Relaxed point defects in MgZn4O5 (P3m1)

Each is one defect in a periodic cell, named by the atoms that it adds and removes. Nearby atoms may have rearranged, and its site needn't be the most stable one. Unless it was free, the lattice is the bulk crystal's, which may come from another functional.

P in place of one O atom (Mg18O89PZn72, charge +3), loosely relaxed in r2SCAN:
180
Lattice="9.7352 0 0 4.8676 8.4309 0 0 0 25.9006" pbc="T T T"
Mg 4.868 2.779 0.032
Mg 3.244 5.589 0.007
Mg 6.491 5.588 0.01
Mg 9.736 5.588 0.03
Mg 8.113 8.402 0.009
Mg 11.36 8.402 0.008
O 9.737 1.838 0.541
O 8.111 4.647 0.55
O 11.362 4.648 0.55
O 6.486 7.469 0.533
O 12.988 7.469 0.533
O 3.238 1.846 0.55
O 6.499 1.846 0.551
O 4.868 4.659 0.552
O 9.737 7.469 0.552
Zn 3.238 1.88 2.529
Zn 6.493 1.881 2.529
Zn 9.733 1.877 2.52
Zn 4.865 4.694 2.528
Zn 8.108 4.684 2.528
Zn 11.358 4.684 2.527
Zn 6.485 7.503 2.511
Zn 9.734 7.502 2.528
Zn 12.982 7.504 2.511
O 3.242 0.005 3.143
O 6.492 0.006 3.145
O 9.735 0.006 3.146
O 4.866 2.818 3.144
O 6.49 5.633 3.143
O 9.734 5.627 3.142
O 12.978 5.633 3.142
O 8.115 2.816 3.155
O 11.354 2.816 3.154
Mg 3.244 0.053 5.114
Mg 6.491 0.053 5.115
Mg 9.735 0.059 5.117
Mg 4.867 2.865 5.118
Mg 8.111 2.867 5.129
Mg 11.359 2.866 5.128
Mg 6.488 5.68 5.114
Mg 9.736 5.678 5.114
Mg 12.983 5.68 5.112
O 3.249 1.925 5.688
O 6.487 1.926 5.688
O 9.736 1.932 5.69
O 4.868 4.743 5.69
O 8.111 4.75 5.684
O 11.362 4.749 5.683
O 6.49 7.554 5.69
O 9.736 7.554 5.692
O 12.982 7.552 5.692
Zn 8.102 4.796 7.647
Zn 11.363 4.793 7.644
Zn 6.483 7.595 7.649
Zn 3.247 1.949 7.651
Zn 6.473 1.952 7.651
Zn 9.727 1.976 7.655
Zn 4.862 4.78 7.653
Zn 9.729 7.592 7.654
Zn 12.977 7.59 7.651
O 3.238 0.083 8.319
O 6.489 0.083 8.31
O 9.73 0.098 8.288
O 4.859 2.905 8.283
O 8.091 2.914 8.253
O 11.366 2.912 8.255
O 6.478 5.727 8.302
O 9.735 5.717 8.283
O 12.983 5.724 8.312
Zn 9.735 0.147 10.232
Zn 4.861 2.934 10.234
Zn 8.049 2.99 10.198
Zn 11.403 2.976 10.198
Zn 9.743 5.765 10.233
Zn 3.243 0.106 10.272
Zn 6.491 0.111 10.261
Zn 6.46 5.775 10.253
Zn 13.01 5.763 10.262
O 9.726 2.052 10.764
O 3.239 1.988 10.894
O 6.48 1.988 10.878
O 4.869 4.796 10.924
O 11.37 4.833 10.9
O 8.101 4.853 10.875
O 6.452 7.644 10.979
O 9.737 7.621 10.955
O 13.011 7.639 10.969
Zn 9.676 2.366 12.621
Zn 3.258 1.941 12.832
Zn 6.434 1.966 12.822
Zn 8.051 4.92 12.822
Zn 11.374 4.894 12.843
Zn 4.844 4.765 12.875
Zn 6.511 7.6 12.91
Zn 9.724 7.617 12.917
Zn 12.898 7.598 12.891
O 8.007 3.028 13.368
O 11.381 2.977 13.415
O 4.837 2.897 13.536
O 9.72 5.73 13.525
O 3.209 0.105 13.585
O 6.495 0.124 13.58
O 6.419 5.772 13.564
O 13.001 5.771 13.565
O 9.716 0.492 13.658
P 9.741 1.207 15.106
Zn 8.05 2.806 15.329
Zn 1.796 2.853 15.349
Zn 4.882 2.759 15.495
Zn 3.237 5.549 15.523
Zn 6.517 5.477 15.511
Zn 9.729 5.59 15.497
Zn 8.105 8.344 15.557
Zn 11.378 8.385 15.553
O 3.233 1.827 16.119
O 6.524 1.857 16.117
O 4.857 4.622 16.14
O 8.161 4.552 16.112
O 11.336 4.59 16.116
O 9.76 7.451 16.14
O 12.886 7.336 16.307
O 6.724 7.207 16.374
Zn 4.972 7.954 16.528
Zn 3.25 1.782 18.124
Zn 6.486 1.79 18.117
Zn 8.145 4.538 18.106
Zn 11.321 4.549 18.117
Zn 4.868 4.568 18.134
Zn 9.74 7.407 18.122
Zn 12.803 7.27 18.336
Zn 6.725 7.23 18.396
O 4.895 8.182 18.612
Zn 9.739 1.683 18.683
O 1.615 2.681 18.723
O 4.866 2.698 18.718
O 8.126 2.672 18.73
O 9.73 5.528 18.715
O 3.221 5.413 18.779
O 6.516 5.377 18.817
O 8.18 8.385 18.812
O 11.318 8.379 18.784
Zn 4.872 2.711 20.72
Zn 9.733 5.531 20.723
Zn 1.673 2.739 20.777
Zn 8.071 2.733 20.778
Zn 3.244 5.467 20.786
Zn 6.499 5.457 20.819
Zn 4.876 8.23 20.823
Zn 8.159 8.355 20.816
Zn 11.327 8.351 20.789
O 9.742 1.729 21.173
O 3.259 1.793 21.347
O 6.481 1.786 21.34
O 11.333 4.585 21.336
O 6.523 7.367 21.295
O 12.96 7.37 21.289
O 4.864 4.562 21.36
O 8.147 4.574 21.353
O 9.745 7.376 21.36
Zn 3.252 1.806 23.349
Zn 6.479 1.804 23.342
Zn 9.735 1.8 23.262
Zn 11.345 4.615 23.336
Zn 6.5 7.412 23.328
Zn 12.967 7.412 23.322
Zn 4.866 4.602 23.358
Zn 8.122 4.611 23.353
Zn 9.736 7.412 23.358
O 1.604 2.73 23.896
O 8.128 2.723 23.898
O 3.239 5.549 23.92
O 6.493 5.549 23.923
O 4.867 8.365 23.865
O 8.108 8.36 23.922
O 11.363 8.36 23.921
O 4.868 2.736 23.952
O 9.735 5.547 23.952
Mg 1.617 2.776 25.892
Mg 8.119 2.774 25.894
Mg 4.868 8.403 25.87

P in place of one O atom (Mg18O89PZn72, atomic moments summing to 0.7 μB), relaxed in r2SCAN:
180
Lattice="9.7352 0 0 4.8676 8.4309 0 0 0 25.9006" pbc="T T T"
Mg 1.624 2.811 0.004
Mg 4.867 2.813 0.014
Mg 8.111 2.811 0.002
Mg 3.247 5.618 0.014
Mg 6.488 5.619 0.016
Mg 9.736 5.624 0.013
Mg 4.868 8.429 0.004
Mg 8.116 8.43 0.013
Mg 11.355 8.43 0.015
O 3.245 1.874 0.568
O 6.492 1.875 0.567
O 9.736 1.874 0.561
O 4.868 4.684 0.576
O 8.115 4.684 0.567
O 11.358 4.683 0.569
O 6.491 7.496 0.567
O 9.736 7.495 0.576
O 12.982 7.495 0.568
Zn 3.241 1.87 2.54
Zn 6.488 1.871 2.54
Zn 9.733 1.87 2.535
Zn 4.865 4.681 2.545
Zn 8.111 4.68 2.539
Zn 11.355 4.68 2.54
Zn 6.488 7.492 2.54
Zn 9.733 7.491 2.545
Zn 12.979 7.491 2.54
O -0.001 0 3.17
O 4.866 2.806 3.172
O 8.113 2.807 3.169
O 11.355 2.807 3.17
O 6.49 5.619 3.171
O 9.734 5.616 3.171
O 12.977 5.619 3.173
O 8.11 8.429 3.173
O 11.358 8.43 3.17
Mg 0.001 0.001 5.136
Mg 3.244 -0.001 5.139
Mg 6.493 0 5.136
Mg 1.621 2.808 5.136
Mg 4.868 2.806 5.139
Mg 8.115 2.808 5.135
Mg 6.492 5.62 5.137
Mg 9.735 5.617 5.137
Mg 12.979 5.62 5.14
O 3.244 1.874 5.698
O 6.495 1.873 5.697
O 9.736 1.873 5.705
O 4.869 4.683 5.688
O 8.114 4.681 5.696
O 11.358 4.681 5.696
O 6.489 7.495 5.698
O 9.738 7.494 5.689
O 12.983 7.496 5.698
Zn 3.235 1.871 7.672
Zn 6.497 1.869 7.671
Zn 9.733 1.87 7.68
Zn 4.865 4.679 7.659
Zn 8.109 4.674 7.67
Zn 11.352 4.674 7.67
Zn 6.481 7.492 7.673
Zn 9.736 7.492 7.659
Zn 12.982 7.497 7.673
O 9.733 -0.001 8.306
O 4.867 2.806 8.269
O 8.113 2.807 8.306
O 11.354 2.807 8.304
O 3.244 5.617 8.267
O 6.486 5.615 8.276
O 9.731 5.621 8.273
O 8.113 8.424 8.274
O 11.354 8.426 8.287
Zn 4.875 2.815 10.244
Zn 3.253 5.621 10.243
Zn 9.736 5.633 10.249
Zn 0.004 0.009 10.296
Zn 1.618 2.804 10.294
Zn 8.126 2.805 10.294
Zn 6.489 5.617 10.254
Zn 8.126 8.425 10.25
Zn 11.354 8.428 10.267
O 3.261 1.866 10.859
O 6.484 1.869 10.873
O 9.738 1.873 10.928
O 4.867 4.681 10.877
O 8.118 4.694 10.867
O 11.359 4.697 10.856
O 6.506 7.488 10.864
O 9.737 7.493 10.908
O 12.974 7.487 10.87
Zn 3.276 1.845 12.832
Zn 6.464 1.855 12.85
Zn 8.115 4.717 12.841
Zn 11.354 4.722 12.827
Zn 6.519 7.475 12.84
Zn 12.951 7.475 12.848
Zn 9.729 1.865 12.941
Zn 4.856 4.673 12.856
Zn 9.736 7.492 12.898
O 1.674 2.838 13.386
O 8.064 2.839 13.419
O 4.868 8.367 13.413
O 6.493 0 13.51
O 4.863 2.807 13.505
O 3.245 5.613 13.501
O 6.478 5.609 13.479
O 9.738 5.616 13.508
O 8.111 8.428 13.508
Zn 1.836 2.939 15.328
Zn 7.967 2.978 15.389
Zn 4.934 8.217 15.388
Zn 6.524 0.016 15.502
Zn 4.88 2.814 15.49
Zn 3.263 5.629 15.486
Zn 6.469 5.6 15.462
Zn 9.74 5.626 15.505
Zn 8.116 8.422 15.505
O 3.279 1.878 16.118
O 6.483 1.896 16.117
O 4.861 4.674 16.115
O 11.388 4.715 16.12
O 8.085 4.773 16.135
O 6.552 7.413 16.132
O 9.764 7.51 16.104
O 12.992 7.468 16.119
P 9.743 1.868 16.171
Zn 3.217 1.869 18.122
Zn 6.504 1.881 18.122
Zn 4.862 4.675 18.116
Zn 8.101 4.661 18.12
Zn 11.349 4.655 18.121
Zn 6.466 7.485 18.116
Zn 9.735 7.49 18.095
Zn 13.003 7.488 18.119
Zn 9.699 1.849 18.405
O 4.857 2.797 18.716
O 6.479 5.608 18.731
O 9.731 5.615 18.712
O 12.971 5.607 18.721
O 8.106 8.421 18.712
O 11.366 8.427 18.708
O 1.648 2.82 18.829
O 8.048 2.84 18.863
O 4.866 8.354 18.864
Zn 6.493 -0.001 20.695
Zn 4.868 2.807 20.699
Zn 3.246 5.619 20.701
Zn 6.49 5.619 20.703
Zn 9.736 5.623 20.697
Zn 8.115 8.429 20.698
Zn 1.65 2.825 20.8
Zn 8.084 2.828 20.823
Zn 4.87 8.393 20.823
O 3.264 1.858 21.346
O 9.737 1.872 21.343
O 4.866 4.68 21.324
O 11.355 4.706 21.346
O 9.738 7.495 21.312
O 6.465 1.855 21.35
O 8.116 4.714 21.352
O 6.519 7.479 21.354
O 12.953 7.477 21.352
Zn 3.253 1.864 23.32
Zn 6.472 1.862 23.322
Zn 9.732 1.87 23.325
Zn 4.865 4.681 23.304
Zn 8.111 4.698 23.322
Zn 11.354 4.694 23.32
Zn 6.501 7.484 23.323
Zn 9.733 7.493 23.289
Zn 12.962 7.482 23.323
O 1.624 2.811 23.935
O 8.104 2.812 23.933
O 9.734 5.629 23.949
O 4.864 8.422 23.934
O 8.119 8.426 23.949
O 4.864 2.815 23.95
O 3.248 5.613 23.951
O 6.483 5.615 23.952
O 11.348 8.425 23.952

P in place of one O atom (Mg18O89PZn72, charge +2, atomic moments summing to 0.7 μB), loosely relaxed in r2SCAN:
180
Lattice="9.7352 0 0 4.8676 8.4309 0 0 0 25.9006" pbc="T T T"
Mg 4.867 2.704 0.038
Mg 9.734 5.517 0.041
Mg 4.871 8.238 0.049
Mg 1.652 2.714 0.08
Mg 8.084 2.712 0.078
Mg 3.233 5.465 0.106
Mg 6.501 5.458 0.115
Mg 8.144 8.342 0.112
Mg 11.332 8.341 0.104
O 9.737 1.719 0.445
O 6.512 7.362 0.539
O 12.964 7.366 0.538
O 3.256 1.783 0.605
O 6.48 1.782 0.603
O 4.865 4.56 0.615
O 8.142 4.564 0.608
O 11.331 4.568 0.604
O 9.739 7.373 0.614
Zn 9.734 1.782 2.515
Zn 3.25 1.798 2.596
Zn 6.48 1.799 2.595
Zn 4.862 4.589 2.603
Zn 8.123 4.603 2.598
Zn 11.341 4.605 2.595
Zn 6.492 7.403 2.557
Zn 9.734 7.402 2.602
Zn 12.972 7.405 2.555
O 1.6 2.716 3.146
O 8.133 2.714 3.147
O 4.866 8.35 3.119
O 4.865 2.725 3.205
O 3.238 5.543 3.165
O 6.49 5.54 3.164
O 9.732 5.539 3.207
O 8.101 8.347 3.161
O 11.366 8.348 3.162
Mg 1.615 2.76 5.137
Mg 8.118 2.759 5.137
Mg 3.242 5.576 5.15
Mg 6.49 5.575 5.149
Mg 4.866 8.387 5.12
Mg 8.109 8.385 5.146
Mg 11.36 8.387 5.147
Mg 4.866 2.762 5.179
Mg 9.734 5.573 5.179
O 3.236 1.829 5.687
O 6.499 1.83 5.689
O 9.735 1.823 5.686
O 4.867 4.645 5.686
O 8.108 4.632 5.689
O 11.361 4.632 5.689
O 6.484 7.452 5.678
O 9.735 7.457 5.685
O 12.986 7.453 5.679
Zn 3.231 1.867 7.668
Zn 6.495 1.868 7.669
Zn 9.73 1.868 7.668
Zn 4.863 4.679 7.664
Zn 8.105 4.671 7.669
Zn 11.356 4.671 7.669
Zn 6.479 7.49 7.66
Zn 9.731 7.491 7.664
Zn 12.982 7.491 7.661
O 4.863 2.803 8.273
O 8.111 2.805 8.298
O 11.351 2.804 8.297
O 6.485 5.617 8.276
O 9.731 5.615 8.271
O 12.977 5.618 8.274
O 8.106 8.423 8.273
O 11.357 8.424 8.274
O 14.599 8.428 8.286
Zn 3.247 0.063 10.247
Zn 6.495 0.063 10.248
Zn 9.738 5.689 10.249
Zn 12.987 5.692 10.248
Zn 9.738 0.073 10.26
Zn 4.87 2.875 10.253
Zn 8.114 2.879 10.279
Zn 11.362 2.878 10.278
Zn 6.49 5.693 10.25
O 3.251 1.93 10.884
O 6.487 1.93 10.884
O 9.737 1.939 10.894
O 4.87 4.748 10.881
O 8.112 4.759 10.882
O 11.364 4.758 10.88
O 6.492 7.561 10.885
O 9.737 7.561 10.882
O 12.983 7.56 10.886
Zn 4.863 4.783 12.847
Zn 8.099 4.799 12.848
Zn 11.366 4.798 12.846
Zn 6.483 7.595 12.847
Zn 9.731 7.595 12.847
Zn 12.978 7.595 12.848
Zn 3.246 1.954 12.851
Zn 6.479 1.955 12.851
Zn 9.73 1.986 12.86
O 3.239 0.085 13.519
O 6.489 0.085 13.518
O 9.731 0.103 13.491
O 4.863 2.908 13.48
O 8.092 2.919 13.469
O 11.369 2.918 13.469
O 6.476 5.73 13.513
O 9.734 5.721 13.482
O 12.988 5.729 13.515
Zn 9.737 0.169 15.435
Zn 4.869 2.943 15.43
Zn 8.055 2.995 15.417
Zn 11.415 2.992 15.417
Zn 9.741 5.778 15.433
Zn 3.245 0.116 15.475
Zn 6.494 0.116 15.475
Zn 6.461 5.788 15.469
Zn 13.012 5.785 15.471
O 9.735 2.068 15.977
O 3.253 1.996 16.091
O 6.481 1.995 16.087
O 4.868 4.805 16.127
O 8.103 4.863 16.084
O 11.371 4.856 16.094
O 9.736 7.63 16.158
O 6.453 7.66 16.176
O 13.018 7.658 16.177
Zn 9.716 2.359 17.846
Zn 3.276 1.969 18.035
Zn 6.451 1.973 18.035
Zn 8.062 4.934 18.034
Zn 11.384 4.916 18.043
Zn 4.857 4.785 18.082
Zn 6.502 7.642 18.113
Zn 9.731 7.633 18.121
Zn 12.946 7.634 18.111
O 8.028 3.036 18.567
O 11.416 3.012 18.591
O 4.861 2.917 18.74
O 9.728 5.748 18.734
O 3.221 0.127 18.784
O 6.505 0.13 18.784
O 6.432 5.8 18.759
O 13.014 5.792 18.763
O 9.726 0.479 18.855
P 9.736 1.205 20.339
Zn 1.755 2.829 20.542
Zn 8.034 2.818 20.532
Zn 4.876 2.762 20.704
Zn 3.221 5.518 20.713
Zn 6.515 5.496 20.704
Zn 9.734 5.593 20.706
Zn 8.102 8.369 20.76
Zn 11.382 8.384 20.76
O 3.236 1.841 21.333
O 6.514 1.855 21.33
O 4.863 4.631 21.345
O 8.151 4.568 21.323
O 11.325 4.575 21.328
O 9.749 7.456 21.349
O 12.837 7.283 21.533
O 6.694 7.236 21.557
Zn 4.911 7.94 21.739
Zn 3.257 1.781 23.325
Zn 6.477 1.784 23.322
Zn 8.142 4.545 23.311
Zn 11.325 4.546 23.319
Zn 4.866 4.564 23.334
Zn 9.738 7.403 23.327
Zn 12.769 7.246 23.533
Zn 6.726 7.232 23.556
Zn 9.735 1.703 23.799
O 4.88 8.192 23.849
O 4.867 2.7 23.95
O 9.734 5.524 23.942
O 1.616 2.676 23.956
O 8.12 2.676 23.956
O 3.222 5.401 24.021
O 6.513 5.389 24.032
O 8.173 8.38 24.029
O 11.311 8.378 24.02

Ag in place of one Zn atom (AgMg18O90Zn71, charge -1), loosely relaxed in r2SCAN:
180
Lattice="9.7352 0 0 4.8676 8.4309 0 0 0 25.9006" pbc="T T T"
Mg 3.251 0 -0.001
Mg 6.49 0.001 -0.002
Mg 9.737 0.007 0.038
Mg 4.87 2.815 -0.002
Mg 8.12 2.81 0.039
Mg 11.356 2.81 0.039
Mg 3.25 5.621 -0.002
Mg 6.49 5.621 -0.002
Mg 9.738 5.626 -0.001
O 3.259 1.871 0.545
O 6.483 1.871 0.546
O 8.116 4.698 0.546
O 11.361 4.698 0.546
O 6.503 7.491 0.545
O 12.974 7.491 0.546
O 9.739 1.876 0.59
O 4.871 4.687 0.558
O 9.738 7.497 0.554
Zn 3.266 1.865 2.532
Zn 6.47 1.866 2.532
Zn 4.868 4.685 2.547
Zn 8.11 4.705 2.532
Zn 11.361 4.705 2.532
Zn 6.507 7.481 2.531
Zn 9.737 7.495 2.539
Zn 12.964 7.481 2.532
Zn 9.737 1.874 2.619
O 1.667 2.835 3.095
O 8.073 2.835 3.095
O 4.869 8.383 3.095
O 4.869 2.816 3.17
O 3.25 5.619 3.17
O 6.489 5.62 3.17
O 9.736 5.627 3.155
O 8.119 8.429 3.156
O 11.355 8.43 3.158
Mg 3.246 0.007 5.136
Mg 6.498 0.006 5.139
Mg 1.645 2.825 5.084
Mg 8.098 2.827 5.082
Mg 9.741 5.62 5.136
Mg 4.873 8.413 5.082
Mg 4.873 2.82 5.153
Mg 3.253 5.622 5.154
Mg 6.49 5.621 5.153
O 9.741 1.879 5.277
O 3.252 1.879 5.678
O 6.494 1.879 5.68
O 4.872 4.689 5.712
O 8.118 4.691 5.681
O 11.364 4.689 5.679
O 6.497 7.497 5.68
O 9.74 7.498 5.685
O 12.986 7.497 5.681
Ag 9.678 1.848 7.539
Zn 3.234 1.873 7.67
Zn 6.49 1.876 7.673
Zn 4.868 4.686 7.718
Zn 8.115 4.688 7.672
Zn 11.351 4.676 7.671
Zn 6.494 7.498 7.671
Zn 9.737 7.496 7.674
Zn 12.981 7.496 7.673
O 4.86 2.802 8.295
O 6.497 5.628 8.3
O 9.736 5.632 8.3
O 12.968 5.622 8.296
O 8.122 8.429 8.3
O 11.353 8.43 8.3
O 1.802 2.915 8.398
O 7.891 2.945 8.431
O 4.872 8.179 8.425
Zn 3.244 0.01 10.283
Zn 6.505 0.01 10.284
Zn 1.628 2.815 10.305
Zn 4.87 2.807 10.267
Zn 8.11 2.818 10.331
Zn 6.505 5.63 10.27
Zn 9.741 5.618 10.284
Zn 12.977 5.626 10.267
Zn 4.873 8.428 10.326
O 3.259 1.868 10.947
O 4.872 4.688 10.9
O 11.358 4.701 10.948
O 9.741 7.499 10.905
O 6.475 1.866 10.953
O 9.738 1.876 10.951
O 8.122 4.709 10.955
O 6.515 7.491 10.953
O 12.966 7.487 10.952
Zn 3.247 1.872 12.905
Zn 6.482 1.87 12.91
Zn 9.734 1.873 12.912
Zn 4.866 4.684 12.865
Zn 8.111 4.691 12.911
Zn 11.357 4.687 12.906
Zn 6.495 7.49 12.91
Zn 9.735 7.494 12.871
Zn 12.974 7.489 12.909
O 1.624 2.812 13.539
O 4.865 2.821 13.537
O 8.109 2.812 13.538
O 3.253 5.614 13.536
O 6.481 5.616 13.538
O 9.737 5.63 13.538
O 4.867 8.427 13.538
O 8.121 8.428 13.538
O 11.35 8.427 13.539
Zn 0.004 0.002 15.503
Zn 3.253 0.003 15.501
Zn 6.492 0.002 15.502
Zn 1.629 2.815 15.502
Zn 4.872 2.817 15.5
Zn 8.116 2.815 15.502
Zn 3.252 5.622 15.499
Zn 6.491 5.622 15.501
Zn 9.741 5.627 15.502
O 3.25 1.876 16.137
O 6.493 1.877 16.136
O 9.739 1.877 16.135
O 4.871 4.686 16.141
O 8.117 4.688 16.136
O 11.362 4.688 16.137
O 6.495 7.497 16.136
O 9.738 7.497 16.141
O 12.983 7.496 16.136
Zn 3.242 1.871 18.109
Zn 6.488 1.871 18.108
Zn 9.733 1.871 18.107
Zn 4.865 4.681 18.112
Zn 8.11 4.682 18.108
Zn 11.355 4.681 18.109
Zn 6.488 7.492 18.108
Zn 9.732 7.491 18.112
Zn 12.978 7.491 18.108
O 4.866 2.807 18.732
O 8.111 2.808 18.731
O 11.355 2.808 18.731
O 6.49 5.619 18.731
O 9.733 5.617 18.732
O 12.978 5.619 18.732
O 4.866 8.43 18.731
O 8.11 8.429 18.732
O 11.357 8.429 18.731
Zn 0.004 0.004 20.708
Zn 3.247 0.003 20.709
Zn 6.496 0.004 20.709
Zn 1.625 2.812 20.708
Zn 4.871 2.81 20.709
Zn 8.117 2.812 20.708
Zn 3.247 5.624 20.709
Zn 6.496 5.624 20.709
Zn 9.739 5.621 20.71
O 3.246 1.876 21.329
O 6.495 1.876 21.329
O 9.738 1.875 21.333
O 4.871 4.686 21.32
O 8.116 4.684 21.329
O 11.36 4.684 21.329
O 6.492 7.497 21.329
O 9.738 7.496 21.321
O 12.985 7.497 21.328
Zn 3.238 1.875 23.314
Zn 6.495 1.875 23.313
Zn 9.734 1.872 23.319
Zn 4.867 4.683 23.302
Zn 8.112 4.676 23.314
Zn 11.357 4.676 23.314
Zn 6.484 7.496 23.313
Zn 9.734 7.493 23.303
Zn 12.985 7.496 23.313
O 4.868 2.812 23.925
O 3.247 5.619 23.925
O 6.489 5.619 23.926
O 9.735 5.621 23.926
O 8.114 8.43 23.926
O 11.357 8.43 23.926
O 9.735 0.002 23.952
O 8.115 2.809 23.952
O 11.356 2.809 23.952

Ag in place of one Zn atom (AgMg18O90Zn71, charge +1, atomic moments summing to 1.9 μB), relaxed in r2SCAN:
180
Lattice="9.7352 0 0 4.8676 8.4309 0 0 0 25.9006" pbc="T T T"
Mg 0.001 0.001 0.005
Mg 3.248 0 0.01
Mg 6.49 0 0.009
Mg 1.623 2.811 0.003
Mg 4.869 2.812 0.008
Mg 8.114 2.811 0.005
Mg 3.247 5.62 0.009
Mg 6.49 5.62 0.01
Mg 9.736 5.623 0.01
O 3.246 1.875 0.558
O 6.492 1.875 0.558
O 9.737 1.875 0.557
O 4.869 4.685 0.563
O 8.115 4.685 0.559
O 11.36 4.684 0.558
O 6.492 7.496 0.559
O 9.738 7.496 0.564
O 12.983 7.496 0.558
Zn 3.242 1.871 2.538
Zn 6.489 1.871 2.539
Zn 9.733 1.871 2.537
Zn 4.865 4.681 2.541
Zn 8.11 4.681 2.539
Zn 11.356 4.68 2.538
Zn 6.487 7.492 2.539
Zn 9.733 7.492 2.541
Zn 12.979 7.492 2.538
O 1.621 2.808 3.168
O 4.866 2.807 3.167
O 8.112 2.809 3.167
O 6.489 5.619 3.168
O 9.734 5.618 3.167
O 12.978 5.619 3.167
O 4.867 8.43 3.167
O 8.111 8.429 3.167
O 11.358 8.43 3.168
Mg 0.001 0 5.137
Mg 3.245 0 5.138
Mg 6.492 0 5.138
Mg 1.623 2.81 5.138
Mg 4.868 2.809 5.137
Mg 8.113 2.81 5.138
Mg 3.245 5.62 5.138
Mg 6.491 5.62 5.138
Mg 9.736 5.62 5.137
O 3.246 1.874 5.703
O 6.492 1.874 5.703
O 9.737 1.874 5.703
O 4.869 4.684 5.701
O 8.114 4.684 5.703
O 11.359 4.684 5.702
O 6.491 7.495 5.703
O 9.737 7.495 5.7
O 12.982 7.495 5.703
Zn 3.242 1.87 7.676
Zn 6.488 1.871 7.675
Zn 9.732 1.871 7.675
Zn 4.865 4.681 7.673
Zn 8.11 4.681 7.675
Zn 11.354 4.681 7.674
Zn 6.487 7.492 7.676
Zn 9.733 7.491 7.672
Zn 12.978 7.491 7.675
O 4.865 2.808 8.307
O 8.111 2.808 8.307
O 11.355 2.808 8.307
O 3.243 5.618 8.306
O 6.487 5.618 8.306
O 9.733 5.619 8.307
O 4.866 8.429 8.307
O 8.112 8.428 8.306
O 11.355 8.428 8.306
Zn 0.004 0.004 10.282
Zn 3.252 0.003 10.281
Zn 6.492 0.002 10.281
Zn 1.624 2.812 10.283
Zn 4.87 2.816 10.282
Zn 8.117 2.813 10.283
Zn 3.25 5.62 10.281
Zn 6.491 5.621 10.281
Zn 9.739 5.626 10.282
O 3.248 1.876 10.907
O 6.491 1.875 10.905
O 9.737 1.875 10.914
O 4.87 4.686 10.915
O 8.116 4.687 10.904
O 11.36 4.686 10.906
O 6.495 7.496 10.902
O 9.738 7.497 10.915
O 12.982 7.495 10.904
Zn 3.245 1.87 12.876
Zn 6.479 1.868 12.874
Zn 9.73 1.87 12.886
Zn 4.863 4.681 12.889
Zn 8.111 4.69 12.872
Zn 11.354 4.686 12.874
Zn 6.496 7.488 12.871
Zn 9.733 7.494 12.888
Zn 12.968 7.485 12.872
O 3.242 0.001 13.517
O 6.49 0 13.52
O 1.624 2.812 13.51
O 4.863 2.807 13.522
O 8.101 2.814 13.502
O 6.489 5.619 13.515
O 9.734 5.619 13.517
O 12.975 5.618 13.521
O 4.864 8.417 13.498
Zn 3.255 0.004 15.49
Zn 6.493 0.004 15.492
Zn 1.643 2.823 15.477
Zn 4.863 2.816 15.495
Zn 8.078 2.831 15.468
Zn 3.246 5.614 15.494
Zn 6.485 5.617 15.487
Zn 9.741 5.63 15.49
Zn 4.869 8.387 15.463
O 9.722 1.862 15.957
O 3.239 1.875 16.134
O 6.487 1.877 16.131
O 4.867 4.684 16.131
O 8.117 4.688 16.113
O 11.354 4.68 16.131
O 6.496 7.495 16.11
O 9.74 7.499 16.131
O 12.979 7.491 16.125
Ag 9.698 1.848 18.132
Zn 3.262 1.865 18.108
Zn 6.467 1.874 18.105
Zn 4.872 4.688 18.114
Zn 8.108 4.735 18.086
Zn 11.357 4.714 18.105
Zn 6.53 7.462 18.083
Zn 9.743 7.504 18.11
Zn 12.964 7.471 18.098
O 3.247 0.003 18.72
O 6.502 0.008 18.721
O 4.858 2.811 18.726
O 3.242 5.612 18.725
O 6.485 5.616 18.726
O 9.737 5.629 18.72
O 1.747 2.89 18.794
O 7.943 2.939 18.795
O 4.89 8.21 18.792
Zn 3.251 0 20.713
Zn 6.496 0.004 20.713
Zn 4.871 2.814 20.716
Zn 3.25 5.624 20.714
Zn 6.496 5.625 20.708
Zn 9.737 5.628 20.713
Zn 1.641 2.824 20.77
Zn 8.093 2.831 20.76
Zn 4.875 8.405 20.755
O 3.257 1.87 21.328
O 6.484 1.871 21.33
O 9.735 1.875 21.301
O 4.872 4.687 21.315
O 8.12 4.705 21.335
O 11.359 4.7 21.329
O 6.51 7.492 21.334
O 9.743 7.501 21.315
O 12.974 7.493 21.33
Zn 3.249 1.868 23.32
Zn 6.485 1.87 23.322
Zn 9.732 1.871 23.311
Zn 4.867 4.684 23.308
Zn 8.112 4.692 23.321
Zn 11.356 4.691 23.32
Zn 6.496 7.49 23.321
Zn 9.735 7.494 23.308
Zn 12.975 7.49 23.32
O 0.001 0 23.924
O 4.867 2.813 23.93
O 8.113 2.811 23.924
O 11.355 2.81 23.921
O 3.247 5.619 23.931
O 6.486 5.619 23.934
O 9.736 5.626 23.934
O 8.117 8.429 23.933
O 11.356 8.43 23.932
